Relaxed crystal structures

GaV2O5 (Cc), relaxed in r2SCAN+U:
{"group": "Cc", "cell": {"a": 10.028, "b": 5.04, "c": 6.901, "beta": 111.33}, "sites": [["Ga", "4a", 0, 0.0076, 0], ["V", "4a", 0.1295, 0.5096, 0.2247], ["V", "4a", 0.8636, 0.4993, 0.7732], ["O", "4a", 0.0736, 0.6606, 0.9426], ["O", "4a", 0.9165, 0.3407, 0.053], ["O", "4a", 0.183, 0.1636, 0.1577], ["O", "4a", 0.7984, 0.8584, 0.8365], ["O", "4a", 0.9963, 0.8051, 0.2438]]}
